Relaxed point defects in SiSeS (P21/c)

Each is one defect in a periodic cell, named by the atoms that it adds and removes. Nearby atoms may have rearranged, and its site needn't be the most stable one. Unless it was free, the lattice is the bulk crystal's, which may come from another functional.

One interstitial H atom (HS16Se16Si16, charge -1), loosely relaxed in r2SCAN+rVV10:
49
Lattice="5.0347 -7.6851 5.6134 5.0347 7.6851 5.6134 -3.2261 0 11.9167" pbc="T T T"
Se 0.952 0.989 2.94
Si 4.392 6.666 4.905
Se 3.292 -2.854 5.608
S 3.688 0.865 5.581
Se 3.246 4.853 5.645
S -0.248 -0.903 5.978
Si 3.576 -2.827 7.879
Si 3.623 4.846 7.899
S 5.652 4.739 8.533
S 2.855 -4.733 8.552
S 5.589 -2.961 8.601
Se 2.449 -1.007 8.579
Se 6.009 0.955 8.559
S 2.931 2.955 8.597
Se -0.651 0.997 8.896
Si 4.859 -4.855 9.269
Si 4.964 2.846 9.295
Si 2.759 -0.95 10.868
Si 2.773 6.636 10.888
S 8.703 0.877 11.198
S 1.806 0.836 11.441
Se 5.178 -4.854 11.531
Se 5.39 2.839 11.477
Se 1.698 -2.87 11.556
S 4.66 -0.608 11.637
Se 1.66 4.799 11.614
S -1.85 -0.881 11.908
Si 4.053 -6.691 12.251
Si 3.715 1.404 12.362
H 3.05 2.659 12.795
Si 1.99 -2.834 13.803
Si 1.974 4.804 13.891
Se 7.494 -1.022 14.24
S 1.257 -4.725 14.507
S 3.999 -2.961 14.54
Se 0.864 -1.003 14.544
Se 4.318 0.941 14.566
S 3.981 4.68 14.591
S 1.174 3.008 14.712
Si 3.263 -4.845 15.226
Si 3.246 2.78 15.286
Si 1.192 -1.02 16.808
S 7.075 0.853 17.166
Se 3.556 -4.824 17.494
S 3.198 -0.896 17.526
Se 3.563 2.857 17.551
Si 2.452 -6.677 18.203
Si 2.474 0.998 18.229
Se 5.903 -1 20.172

One interstitial H atom (HS16Se16Si16, atomic moments summing to 0.5 μB), loosely relaxed in r2SCAN+rVV10:
49
Lattice="5.0347 -7.6851 5.6134 5.0347 7.6851 5.6134 -3.2261 0 11.9167" pbc="T T T"
Se 0.989 0.935 2.978
Si 4.279 -0.996 4.85
Si 4.398 6.665 4.927
Se 3.039 -2.765 5.507
S 3.619 0.916 5.569
Se 3.319 4.822 5.688
S -0.235 -0.844 6.013
Si 5.67 -6.704 6.334
Si 5.619 0.974 6.308
H 6.367 -3.414 7.565
Si 3.64 -2.626 7.736
Si 3.624 4.868 7.943
S 3.065 -4.581 8.501
Se 2.342 -0.928 8.631
Se 5.95 0.954 8.572
S 2.864 2.987 8.622
S 5.638 4.707 8.636
S 6.086 -3.048 8.839
Se -0.674 1.037 8.951
Si 5 -4.862 9.326
Si 4.879 2.821 9.31
Si 2.746 -0.99 10.855
Si 2.794 6.706 10.899
S 8.7 0.873 11.231
Se 5.219 -4.818 11.594
Se 1.664 -2.857 11.579
S 4.768 -0.902 11.575
S 2.056 0.902 11.585
Se 5.216 2.826 11.571
Se 1.688 4.851 11.609
S -1.848 -0.892 11.933
Si 4.057 -6.641 12.297
Si 4.073 0.997 12.278
Si 1.955 -2.798 13.838
Si 2.006 4.851 13.874
Se 7.535 -0.963 14.249
Se 0.858 -0.924 14.491
Se 4.406 0.982 14.541
S 1.265 2.959 14.546
S 1.213 -4.678 14.555
S 3.964 -2.926 14.579
S 4.008 4.712 14.603
Si 3.222 -4.808 15.249
Si 3.273 2.812 15.267
S 7.091 0.919 17.178
Se 3.571 -4.861 17.523
S 3.056 -0.946 17.544
Se 3.579 2.786 17.531
Se 5.91 -0.988 20.188

One interstitial H atom (HS32Se32Si32, charge +1), relaxed in r2SCAN+rVV10:
97
Lattice="3.2261 7.6851 -11.9167 -3.2261 7.6851 11.9167 10.0694 0 11.2269" pbc="T T T"
S 2.95 6.812 -5.96
Si 2.214 8.722 -5.399
Se 5.687 6.694 -3.304
S 2.249 4.689 -3.009
H 1.068 7.807 -2.966
Se 2.412 8.641 -3.023
S 2.155 12.378 -2.977
Si 1.477 2.821 -2.271
Si 1.328 10.606 -2.192
Si 6.007 6.674 -1.041
S 5.268 8.568 -0.366
Se 8.396 10.549 -0.363
Se 4.9 4.825 -0.326
S 8.017 6.812 -0.333
Se 1.783 2.863 -0.012
S 1.425 6.826 0.034
Se 1.765 10.564 0.024
S 1.371 14.49 0.02
Si 7.282 8.701 0.349
Si 0.651 1.019 0.691
Si 0.658 8.7 0.742
Si 5.209 4.852 1.941
Si 5.198 12.542 1.938
Se 10.7 6.692 2.281
S 4.474 2.964 2.626
S 7.222 4.715 2.645
Se 7.596 8.674 2.611
S 4.464 10.653 2.627
S 7.211 12.405 2.645
Se 4.088 6.694 2.657
Se 4.079 14.386 2.651
Se 0.973 1.006 2.96
S 0.57 4.75 2.992
Se 0.978 8.677 2.99
S 0.56 12.412 3.001
Si 6.488 2.826 3.332
Si 6.477 10.516 3.331
Si -0.15 2.848 3.642
Si -0.17 10.521 3.687
Si 11.006 6.662 4.53
Si 4.402 6.671 4.919
Si 4.389 14.364 4.915
S 10.267 8.573 5.203
Se 9.923 4.814 5.273
Se 9.901 12.506 5.274
S 3.662 0.887 5.601
Se 6.794 2.854 5.597
Se 3.283 4.824 5.63
S 6.413 6.797 5.637
S 3.669 8.559 5.606
Se 6.79 10.539 5.597
Se 3.27 12.518 5.628
S 6.401 14.488 5.626
Se 0.14 2.874 5.935
Se 0.148 10.524 5.948
S -0.253 6.783 5.975
Si 5.674 1.011 6.31
Si 5.68 8.691 6.315
Si -0.978 8.68 6.658
Si 10.314 4.837 7.518
Si 10.195 12.563 7.529
Si 3.585 4.859 7.894
Si 3.584 12.536 7.891
S 9.524 3.009 8.25
Se 9.278 6.766 8.274
S 9.424 10.691 8.284
Se 9.119 14.415 8.261
Se 5.991 0.99 8.575
S 2.853 2.965 8.579
S 5.596 4.721 8.604
Se 2.462 6.698 8.609
Se 6 8.676 8.577
S 2.858 10.647 8.584
S 5.596 12.408 8.6
Se -0.663 8.651 8.925
Si 4.868 2.829 9.29
Si 4.871 10.517 9.293
Si 9.429 14.376 10.534
Si 9.477 6.674 10.579
Si 2.782 6.677 10.875
S 8.707 0.905 11.209
Se 8.341 4.833 11.229
S 8.729 8.568 11.224
Se 8.303 12.533 11.241
Se 1.664 4.832 11.589
S 4.795 6.8 11.58
S 2.055 8.568 11.559
Se 5.185 10.538 11.556
Si 4.067 8.692 12.269
Si 8.625 4.87 13.509
Si 8.623 12.534 13.503
S 7.903 2.97 14.179
Se 7.494 6.699 14.221
S 7.893 10.643 14.188
Se 4.379 8.668 14.533
Si 7.807 6.672 16.487
S 7.08 8.562 17.171

One interstitial Al atom (AlS16Se16Si16, charge +3), relaxed in r2SCAN+rVV10:
49
Lattice="5.0347 -7.6851 5.6134 5.0347 7.6851 5.6134 -3.2261 0 11.9167" pbc="T T T"
Se 0.988 1.026 2.973
S 3.667 0.873 5.644
Se 3.297 4.822 5.609
Se 3.489 -2.931 5.674
S -0.221 -0.868 5.965
Si 5.612 -6.766 6.351
Si 5.671 1.026 6.418
Si 3.617 4.832 7.883
Si 3.395 -2.755 8.039
S 2.861 2.934 8.545
S 2.82 -4.712 8.603
S 5.555 -2.877 8.639
Se 2.346 -0.904 8.639
Se 5.975 0.893 8.639
S 5.635 4.655 8.592
Se -0.641 1.022 8.889
Si 4.827 -4.909 9.331
Si 4.848 2.802 9.302
Si 9.401 -1.014 10.489
Si 2.797 6.668 10.848
Si 2.701 -0.988 10.939
S 8.683 0.907 11.216
Se 5.195 -4.786 11.552
Se 1.582 -2.864 11.57
S 4.723 -0.91 11.591
S 2.013 0.909 11.604
Se 5.178 2.836 11.557
Se 1.696 4.817 11.591
S -1.856 -0.873 11.89
Si 4.06 -6.67 12.226
Si 4.048 1.01 12.287
Si 1.933 -2.818 13.812
Si 2.003 4.847 13.859
Se 7.526 -1.009 14.199
S 3.96 -2.888 14.522
Se 0.768 -0.956 14.474
Se 4.39 0.976 14.547
S 1.223 -4.678 14.616
S 1.243 2.964 14.557
S 3.993 4.714 14.623
Si 3.282 -4.81 15.118
Si 3.253 2.808 15.256
Si 1.118 -0.9 16.673
S 7.1 0.893 17.127
S 3.211 -0.95 17.38
Se 3.757 -4.951 17.468
Se 3.619 2.754 17.543
Al 2.626 -2.998 18.281
Se 5.889 -0.981 20.139

One interstitial Al atom (AlS16Se16Si16, charge +1), relaxed in r2SCAN+rVV10:
49
Lattice="5.0347 -7.6851 5.6134 5.0347 7.6851 5.6134 -3.2261 0 11.9167" pbc="T T T"
Se 0.828 0.854 3.043
Si 4.084 -0.968 4.705
Si 4.383 6.691 4.933
Se 2.752 -2.667 5.355
S 3.595 0.94 5.533
Se 3.394 4.813 5.72
S -0.313 -0.815 6.088
Si 5.573 0.975 6.316
Si 5.53 -6.685 6.432
Al 5.725 -2.739 6.984
Si 3.434 -2.613 7.562
Si 3.61 4.85 7.971
S 3.116 -4.529 8.482
Se 2.293 -0.893 8.548
Se 5.909 0.863 8.554
S 2.837 2.954 8.608
S 5.634 4.634 8.598
S 6.533 -3.309 8.935
Se -0.794 1.109 8.994
Si 5.075 -4.79 9.35
Si 4.845 2.771 9.288
Si 2.726 -1.017 10.78
S 8.605 0.874 11.238
Se 1.602 -2.862 11.508
S 4.743 -0.958 11.502
S 2.044 0.871 11.523
Se 5.203 2.764 11.539
Se 5.154 -4.775 11.637
Se 1.654 4.834 11.63
S -1.857 -0.754 11.916
Si 4.058 0.932 12.234
Si 3.975 -6.592 12.309
Si 1.861 -2.755 13.761
Si 2.004 4.816 13.891
Se 7.497 -1.003 14.272
Se 0.783 -0.842 14.373
S 1.083 -4.599 14.54
S 3.858 -2.872 14.544
Se 4.414 0.922 14.497
S 1.28 2.908 14.543
S 4.01 4.68 14.611
Si 3.09 -4.735 15.21
Si 3.29 2.758 15.221
Si 7.771 -0.974 16.541
S 7.019 0.934 17.167
S 2.982 -1.016 17.398
Se 3.625 2.672 17.498
Se 3.403 -4.731 17.564
Se 5.919 -1.002 20.188

One interstitial Al atom (AlS16Se16Si16, charge -1), relaxed in r2SCAN+rVV10:
49
Lattice="5.0347 -7.6851 5.6134 5.0347 7.6851 5.6134 -3.2261 0 11.9167" pbc="T T T"
Se 1.008 1.006 3.029
Si 4.164 -1.625 4.774
Si 4.481 6.729 5.001
Se 2.282 -2.765 5.505
S 3.896 0.457 5.548
Se 3.319 4.904 5.688
S -0.267 -0.682 5.977
Si 5.679 -6.618 6.428
Al 5.735 -2.451 6.552
Si 3.421 -2.608 7.452
Si 3.525 4.85 7.951
S 3.19 -4.497 8.492
Se 2.296 -0.905 8.582
Se 5.946 0.939 8.633
S 2.761 2.946 8.566
S 5.522 4.648 8.624
S 6.466 -3.071 8.672
Se -0.683 1.16 8.878
Si 5.185 -4.624 9.23
Si 4.764 2.749 9.294
Si 2.645 -1.1 10.791
S 8.73 0.926 11.294
Se 5.27 -4.669 11.535
Se 1.614 -3.009 11.475
S 4.644 -0.959 11.561
S 1.859 0.735 11.59
Se 4.994 2.731 11.584
Se 1.763 4.909 11.66
S -1.757 -0.75 11.984
Si 4.045 -6.46 12.208
Si 3.873 0.896 12.279
Si 1.8 -2.834 13.739
Si 2.044 4.882 13.934
Se 7.452 -0.965 14.261
Se 0.612 -1.086 14.438
S 3.83 -2.863 14.485
Se 4.228 0.872 14.544
S 1.239 2.997 14.547
S 1.132 -4.709 14.572
S 4.038 4.655 14.653
Si 3.157 -4.74 15.182
Si 3.227 2.77 15.295
Si 7.796 -0.873 16.523
S 7.061 1.048 17.129
Se 3.536 -4.711 17.49
Se 3.48 2.793 17.552
S 3.942 -0.784 17.849
Si 2.607 0.784 18.239
Se 6.063 -0.905 20.282

One interstitial Al atom (AlS16Se16Si16, atomic moments summing to 0.5 μB), loosely relaxed in r2SCAN+rVV10:
49
Lattice="5.0347 -7.6851 5.6134 5.0347 7.6851 5.6134 -3.2261 0 11.9167" pbc="T T T"
Se 0.901 0.971 3.036
Si 4.059 -1.374 4.788
Si 4.43 6.71 4.969
Se 2.344 -2.728 5.433
S 3.797 0.609 5.622
Se 3.35 4.849 5.688
S -0.321 -0.74 6.054
Si 5.573 -6.626 6.431
Al 5.734 -2.511 6.769
Si 3.391 -2.586 7.454
Si 3.563 4.82 7.944
S 3.146 -4.493 8.432
Se 2.3 -0.885 8.567
Se 5.984 0.89 8.614
S 2.808 2.913 8.564
S 5.582 4.607 8.564
S 6.436 -3.12 8.816
Se -0.782 1.142 8.937
Si 5.101 -4.673 9.284
Si 4.816 2.73 9.269
Si 2.663 -1.065 10.791
S 8.643 0.897 11.255
Se 1.57 -2.932 11.491
S 4.673 -0.964 11.525
Se 5.076 2.73 11.548
Se 5.158 -4.705 11.581
S 1.923 0.793 11.567
Se 1.721 4.836 11.642
S -1.815 -0.723 11.965
Si 3.964 -6.517 12.257
Si 3.942 0.904 12.257
Si 1.815 -2.782 13.747
Si 2.017 4.83 13.912
Se 7.478 -1.012 14.261
S 3.833 -2.869 14.495
Se 0.739 -0.936 14.454
Se 4.319 0.883 14.514
S 1.072 -4.625 14.567
S 1.245 2.938 14.553
S 4.02 4.648 14.623
Si 3.093 -4.721 15.197
Si 3.252 2.747 15.256
Si 7.763 -0.942 16.531
S 7.002 0.977 17.127
Se 3.416 -4.678 17.528
Se 3.537 2.742 17.516
S 3.709 -0.889 17.674
Si 2.568 0.814 18.244
Se 6.006 -0.961 20.236

One interstitial Al atom (AlS16Se16Si16, charge +2, atomic moments summing to 0.5 μB), loosely relaxed in r2SCAN+rVV10:
49
Lattice="5.0347 -7.6851 5.6134 5.0347 7.6851 5.6134 -3.2261 0 11.9167" pbc="T T T"
Se 1.042 1.01 2.914
Si 4.394 -1.012 5.021
Se 3.243 4.83 5.626
Se 3.309 -2.894 5.665
S 3.64 0.868 5.666
S -0.233 -0.928 5.96
Si 5.618 -6.71 6.274
Si 5.667 1.018 6.353
Si -0.943 0.972 6.635
Si 3.597 -2.856 7.932
Si 3.6 4.859 7.887
S 2.905 -4.765 8.612
Se 2.41 -1.02 8.601
Se 6.005 0.995 8.605
S 2.872 2.967 8.578
S 5.616 4.734 8.591
S 5.609 -2.924 8.651
Se -0.623 0.97 8.913
Si 4.913 -4.825 9.33
Si 4.885 2.851 9.285
Si 9.38 -1.03 10.485
Si 2.74 -1.028 10.848
Si 2.793 6.669 10.851
S 8.66 0.877 11.181
S 2.063 0.999 11.473
Se 1.622 4.808 11.525
Se 5.246 -4.874 11.578
Se 1.586 -2.814 11.595
S 4.739 -0.844 11.558
Se 5.208 2.905 11.567
S -1.874 -0.873 11.869
Si 4.119 1.071 12.266
Al 0.321 1.153 13.192
Si 2.023 -2.845 13.83
Si 1.908 4.867 13.767
Se 7.527 -0.97 14.206
S 4.037 -2.922 14.516
Se 4.257 0.906 14.533
S 3.892 4.66 14.529
S 1.303 -4.714 14.562
Se 0.748 -1.084 14.639
S 1.136 2.94 14.602
Si 3.345 -4.84 15.181
Si 3.237 2.781 15.283
S 7.103 0.862 17.185
Se 3.578 -4.831 17.514
S 3.198 -0.85 17.54
Se 3.507 2.887 17.522
Se 5.822 -1.011 20.131

One interstitial N atom (NS16Se16Si16, charge -3), loosely relaxed in r2SCAN+rVV10:
49
Lattice="5.0347 -7.6851 5.6134 5.0347 7.6851 5.6134 -3.2261 0 11.9167" pbc="T T T"
Se 0.971 0.93 2.941
Si 4.37 -1.065 4.894
Se 3.277 -2.924 5.608
S 3.628 0.797 5.599
Se 3.39 4.863 5.7
S -0.35 -0.947 6.006
Si 3.642 -2.885 7.87
Si 3.658 4.961 7.935
S 5.685 -3.071 8.487
Se 5.947 0.953 8.526
S 2.915 -4.764 8.6
Se 2.565 -1.08 8.62
S 5.682 4.749 8.588
S 2.906 3.082 8.657
Se -0.628 0.993 8.89
Si 4.934 -4.895 9.276
Si 4.943 2.848 9.264
Si 3.112 -1.079 10.912
S 8.741 0.875 11.185
S 2.114 0.783 11.321
Se 5.461 2.643 11.441
Se 5.276 -4.879 11.538
Se 1.342 5.089 11.496
Se 1.642 -2.8 11.552
S 4.988 -1.229 11.563
S -1.804 -0.831 11.87
Si 4.084 -6.68 12.243
Si 3.571 1.816 12.487
N 2.834 3.097 13.217
Si 1.987 4.545 13.724
Si 1.971 -2.869 13.773
Se 7.534 -0.892 14.212
Se 4.274 0.874 14.447
S 1.253 -4.758 14.507
S 3.984 -2.996 14.491
Se 0.84 -1.046 14.547
Si 3.078 2.796 15.01
S 0.853 3.166 15.016
S 3.751 4.907 15.002
Si 3.262 -4.864 15.219
Si 7.705 -0.938 16.488
Si 1.223 6.675 16.706
S 7.122 1.025 17.142
Se 3.516 2.753 17.422
Se 3.595 -4.836 17.478
S 3.132 -0.962 17.535
Si 2.469 -6.685 18.207
Si 2.449 0.982 18.178
Se 5.883 -1.031 20.121

One interstitial N atom (NS16Se16Si16, charge -1), loosely relaxed in r2SCAN+rVV10:
49
Lattice="5.0347 -7.6851 5.6134 5.0347 7.6851 5.6134 -3.2261 0 11.9167" pbc="T T T"
Se 1.054 0.963 2.982
Si 4.405 6.617 4.952
Se 2.245 -2.353 5.574
Se 3.223 4.801 5.646
S 3.855 0.825 5.68
S -0.434 -0.926 5.903
N 4.153 -2.438 6.031
Si 3.88 -2.713 7.71
Si 3.511 4.837 7.909
S 3.091 -4.648 8.209
Se 2.557 -1.057 8.622
Se 6.144 1.13 8.604
S 2.879 2.927 8.627
S 5.526 4.826 8.611
S 5.782 -2.925 8.736
Se -0.651 0.908 8.854
Si 4.961 -4.833 9.207
Si 4.91 2.899 9.324
Si 2.871 -1.048 10.868
S 8.739 0.82 11.274
Se 5.11 -4.885 11.5
S 4.86 -0.851 11.628
S 2.045 0.812 11.567
Se 5.204 2.857 11.591
Se 1.548 4.799 11.613
Se 1.727 -2.863 11.654
S -1.834 -0.962 11.943
Si 3.959 -6.703 12.216
Si 4.047 1.022 12.27
Si -2.534 0.935 12.646
Si 2.069 -2.866 13.918
Si 1.95 4.845 13.857
Se 7.344 -1.03 14.21
Se 4.371 1.021 14.542
S 3.988 4.744 14.486
S 1.3 -4.751 14.598
S 4.098 -3.069 14.573
S 1.25 2.966 14.591
Se 1.006 -1.086 14.787
Si 3.314 -4.936 15.255
Si 3.284 2.876 15.254
Si 7.618 -1.011 16.472
Si 1.465 -1.084 17.052
S 6.951 0.899 17.176
Se 3.637 -4.936 17.514
Se 3.612 3.022 17.504
S 3.52 -0.687 17.551
Si 2.624 1.117 18.249
Se 5.895 -0.999 20.225

One interstitial N atom (NS16Se16Si16, charge +1, atomic moments summing to 1.3 μB), loosely relaxed in r2SCAN+rVV10:
49
Lattice="5.0347 -7.6851 5.6134 5.0347 7.6851 5.6134 -3.2261 0 11.9167" pbc="T T T"
Se 0.988 1.12 2.96
Si 4.376 -1.055 4.923
Se 3.312 -2.944 5.639
S 3.632 0.819 5.632
Se 3.329 4.805 5.605
S -0.211 -0.84 5.935
Si 5.65 0.991 6.312
Si 3.429 -2.913 7.899
Si 3.577 4.834 7.896
S 2.709 -4.789 8.609
N 5.053 -3.238 8.605
S 6.373 -2.297 8.578
Se 2.517 -0.984 8.614
Se 6.017 0.998 8.577
S 2.83 2.941 8.57
S 5.588 4.686 8.61
Se -0.624 1.005 8.896
Si 4.729 -4.869 9.297
Si 4.826 2.816 9.315
Si 2.766 -1.045 10.9
Si 2.807 6.684 10.852
S 8.708 0.873 11.218
Se 5.143 -4.77 11.526
Se 1.623 -2.871 11.595
S 4.777 -0.919 11.614
S 2.037 0.851 11.559
Se 5.16 2.821 11.568
Se 1.694 4.84 11.573
S -1.83 -0.875 11.982
Si 4.064 -6.654 12.253
Si 4.041 0.979 12.287
Si 2.032 4.854 13.829
Si 1.967 -2.851 13.855
Se 7.51 -0.992 14.197
S 1.255 -4.744 14.547
S 3.985 -2.952 14.548
S 1.241 2.989 14.517
Se 0.831 -1.016 14.586
Se 4.338 0.949 14.555
S 4.025 4.692 14.575
Si 3.276 -4.848 15.235
Si 3.244 2.815 15.249
Si 1.215 6.681 16.842
S 7.09 0.881 17.157
Se 3.61 -4.837 17.499
S 3.179 -0.902 17.539
Se 3.537 2.832 17.521
Si 2.46 -6.652 18.221
Se 6.028 -0.927 20.174

One interstitial N atom (NS16Se16Si16, charge +3), relaxed in r2SCAN+rVV10:
49
Lattice="5.0347 -7.6851 5.6134 5.0347 7.6851 5.6134 -3.2261 0 11.9167" pbc="T T T"
Se 1.073 0.967 2.923
Se 3.77 4.429 5.536
Se 3.58 -2.938 5.672
S 3.462 0.768 5.705
S -0.267 -0.918 5.914
Si 5.424 1.064 6.433
Si 3.763 -2.855 7.927
Si 3.674 4.811 8.003
S 3.009 -4.752 8.541
Se 2.731 -0.987 8.642
Se 6.092 1.144 8.591
S 2.917 2.943 8.651
S 5.654 4.786 8.736
N 5.378 -3.208 8.771
Se -0.759 0.911 8.87
Si 4.976 -4.925 9.317
S 6.384 -2.121 9.384
Si 4.917 2.889 9.428
Si 2.815 -1.059 10.933
S 8.701 0.664 11.213
Se 1.52 4.882 11.378
S 2.082 0.862 11.536
Se 5.263 -4.864 11.565
Se 1.636 -2.882 11.568
Se 5.229 2.861 11.672
S -1.738 -0.897 11.77
S 4.781 -0.93 11.805
Si 4.056 -6.704 12.217
Si 4.05 1.035 12.332
Si -2.546 0.946 12.58
Si 1.782 4.77 13.604
Si 1.922 -2.863 13.843
Se 7.539 -1.005 14.071
S 1.066 2.884 14.295
S 1.161 -4.75 14.506
S 3.931 -3.011 14.544
S 3.733 4.809 14.454
Se 0.833 -0.984 14.552
Se 4.291 1.098 14.647
Si 3.028 2.903 15.102
Si 3.182 -4.904 15.186
Si 7.813 -0.993 16.382
Si 1.314 6.607 16.713
Si 1.194 -0.982 16.8
S 7.09 0.895 17.061
Se 3.541 -4.897 17.457
S 3.209 -0.582 17.493
Se 2.901 3.219 17.505
Se 5.53 -1.164 20.134

One interstitial N atom (NS16Se16Si16, charge -2, atomic moments summing to 0.7 μB), relaxed in r2SCAN+rVV10:
49
Lattice="5.0347 -7.6851 5.6134 5.0347 7.6851 5.6134 -3.2261 0 11.9167" pbc="T T T"
Se 0.915 0.982 2.898
Si 4.406 -1.033 4.928
Se 3.253 -2.865 5.626
S 3.678 0.829 5.646
Se 3.342 4.857 5.6
S -0.285 -0.898 5.963
Si 3.559 -2.818 7.891
Si 3.661 4.871 7.851
S 2.912 2.982 8.52
S 2.838 -4.719 8.567
S 5.584 -2.961 8.575
Se 2.441 -0.991 8.596
Se 5.972 0.941 8.61
S 5.668 4.702 8.557
Se -0.658 1.015 8.874
Si 4.856 -4.853 9.245
Si 4.906 2.828 9.296
Si 2.778 -0.916 10.886
S 8.743 0.853 11.056
Se 5.217 -4.857 11.499
S 1.819 0.874 11.481
Se 5.204 2.922 11.52
Se 1.571 4.892 11.458
Se 1.682 -2.821 11.568
S 4.667 -0.6 11.644
S -1.796 -0.85 11.867
Si 4.052 -6.673 12.223
Si 3.664 1.422 12.503
N 2.936 2.845 13.328
Si 2.165 4.449 13.699
Si 1.985 -2.809 13.81
Se 7.558 -0.969 14.154
S 1.254 -4.702 14.501
S 4.001 -2.948 14.519
Se 0.863 -0.983 14.576
Se 4.414 0.799 14.615
S 1.047 3.008 14.937
S 3.96 4.8 14.891
Si 3.275 2.717 15.128
Si 3.263 -4.828 15.211
Si 7.779 -1.001 16.434
Si 1.256 6.644 16.647
S 7.099 0.932 17.091
Se 3.561 -4.811 17.475
Se 3.59 2.762 17.514
S 3.169 -0.951 17.585
Si 2.447 -6.681 18.152
Si 2.491 0.984 18.256
Se 6.017 -1.173 20.039

One interstitial N atom (NS16Se16Si16, atomic moments summing to 0.6 μB), loosely relaxed in r2SCAN+rVV10:
49
Lattice="5.0347 -7.6851 5.6134 5.0347 7.6851 5.6134 -3.2261 0 11.9167" pbc="T T T"
Se 1.033 0.951 2.976
Si 4.427 6.623 4.943
Se 2.184 -2.314 5.564
S 3.868 0.876 5.623
Se 3.281 4.79 5.654
S -0.421 -0.903 5.968
N 3.989 -2.32 6.063
Si 3.947 -2.686 7.781
Si 3.516 4.823 7.917
S 3.096 -4.589 8.239
Se 2.671 -0.968 8.621
Se 6.118 1.063 8.609
S 2.838 2.913 8.601
S 5.541 4.731 8.602
S 5.866 -2.95 8.677
Se -0.645 0.935 8.869
Si 4.987 -4.834 9.208
Si 4.857 2.82 9.303
Si 2.839 -1.063 10.893
S 8.733 0.815 11.267
Se 5.12 -4.848 11.497
Se 1.694 -2.881 11.624
S 4.831 -0.902 11.643
S 2.032 0.793 11.595
Se 5.144 2.811 11.569
Se 1.577 4.804 11.607
S -1.812 -0.935 11.933
Si 3.967 -6.66 12.234
Si 4.038 0.971 12.302
Si -2.541 0.948 12.635
Si 2.048 -2.885 13.894
Si 1.969 4.843 13.858
Se 7.4 -1.014 14.204
S 4.005 4.733 14.499
S 1.284 -4.762 14.584
S 4.071 -3.052 14.559
Se 4.38 1.001 14.56
S 1.266 2.96 14.584
Se 0.978 -1.096 14.765
Si 3.3 -4.919 15.26
Si 3.293 2.866 15.261
Si 7.648 -1.012 16.472
Si 1.455 -1.036 17.013
S 6.977 0.904 17.157
Se 3.591 -4.885 17.523
Se 3.651 2.985 17.514
S 3.489 -0.743 17.574
Si 2.634 1.101 18.255
Se 5.912 -0.997 20.215

One interstitial N atom (NS16Se16Si16, charge +2, atomic moments summing to 0.7 μB), loosely relaxed in r2SCAN+rVV10:
49
Lattice="5.0347 -7.6851 5.6134 5.0347 7.6851 5.6134 -3.2261 0 11.9167" pbc="T T T"
Se 1.043 1.065 2.903
Si 4.362 6.638 4.935
Se 3.45 -2.944 5.622
S 3.614 0.819 5.636
Se 3.386 4.699 5.679
S -0.254 -0.875 5.925
Si 3.609 -2.859 7.867
Si 3.57 4.852 7.989
Se 6.089 1.114 8.536
S 2.886 -4.741 8.56
Se 2.648 -0.962 8.599
S 2.856 2.948 8.646
N 5.235 -3.162 8.698
S 5.59 4.764 8.666
Se -0.666 0.978 8.892
S 6.248 -2.058 9.242
Si 4.879 -4.88 9.293
Si 4.871 2.867 9.343
Si 2.801 -1.073 10.887
S 8.658 0.828 11.227
Se 5.223 -4.832 11.533
Se 1.631 -2.886 11.547
Se 1.585 4.844 11.507
S 4.821 -0.977 11.649
S 2.109 0.83 11.555
Se 5.237 2.821 11.588
S -1.871 -0.885 11.822
Si 4.058 -6.679 12.247
Si 4.109 0.987 12.279
Si 1.87 4.722 13.75
Si 1.948 -2.847 13.821
Se 7.48 -0.97 14.203
S 1.198 2.829 14.437
S 1.224 -4.738 14.51
S 3.964 -2.959 14.521
Se 0.832 -1 14.547
S 3.849 4.753 14.517
Se 4.402 0.987 14.553
Si 3.244 -4.854 15.195
Si 3.204 2.812 15.193
Si 7.792 -0.992 16.48
Si 1.195 -1.014 16.799
S 7.062 0.884 17.198
Se 3.579 -4.857 17.463
S 3.212 -0.812 17.499
Se 3.457 2.927 17.466
Si 2.445 -6.676 18.166
Si 2.41 1.039 18.197
Se 5.581 -1.189 20.188

One interstitial N atom (NS16Se16Si16, charge +4, atomic moments summing to 0.6 μB), loosely relaxed in r2SCAN+rVV10:
49
Lattice="5.0347 -7.6851 5.6134 5.0347 7.6851 5.6134 -3.2261 0 11.9167" pbc="T T T"
Se 1.081 0.944 2.959
Se 3.793 4.42 5.54
Se 3.851 -3.034 5.667
S 3.502 0.667 5.696
S -0.285 -0.931 5.957
Si 5.578 -6.757 6.36
Si 5.454 1.063 6.446
Si 3.857 -2.872 7.993
Si 3.684 4.815 8.021
S 3.07 -4.761 8.553
Se 2.785 -0.998 8.588
Se 6.106 1.142 8.601
S 2.933 2.938 8.648
S 5.668 4.792 8.742
N 5.444 -3.221 8.837
Se -0.815 0.904 8.916
Si 5.022 -4.929 9.386
S 6.43 -2.101 9.444
Si 4.931 2.893 9.43
Si 2.823 -1.051 10.899
S 8.606 0.612 11.253
Se 1.497 4.882 11.379
Se 1.616 -2.87 11.496
S 2.089 0.872 11.487
Se 5.289 -4.883 11.627
Se 5.239 2.873 11.674
S 4.772 -0.931 11.799
S -1.754 -0.804 11.776
Si 4.043 -6.712 12.238
Si 4.052 1.046 12.313
Si 1.756 4.763 13.602
Si 1.897 -2.85 13.76
Se 7.537 -1.008 14.086
S 1.037 2.874 14.28
S 1.09 -4.73 14.415
S 3.891 -3.016 14.513
Se 0.836 -0.977 14.525
S 3.698 4.815 14.471
Se 4.282 1.108 14.626
Si 3.095 -4.898 15.096
Si 3.002 2.895 15.091
Si 7.801 -0.996 16.395
Si 1.347 -0.969 16.729
Si 1.298 6.602 16.713
S 7.087 0.902 17.067
Se 3.237 -4.769 17.454
S 3.319 -0.523 17.462
Se 2.885 3.224 17.503
Se 5.493 -1.172 20.143
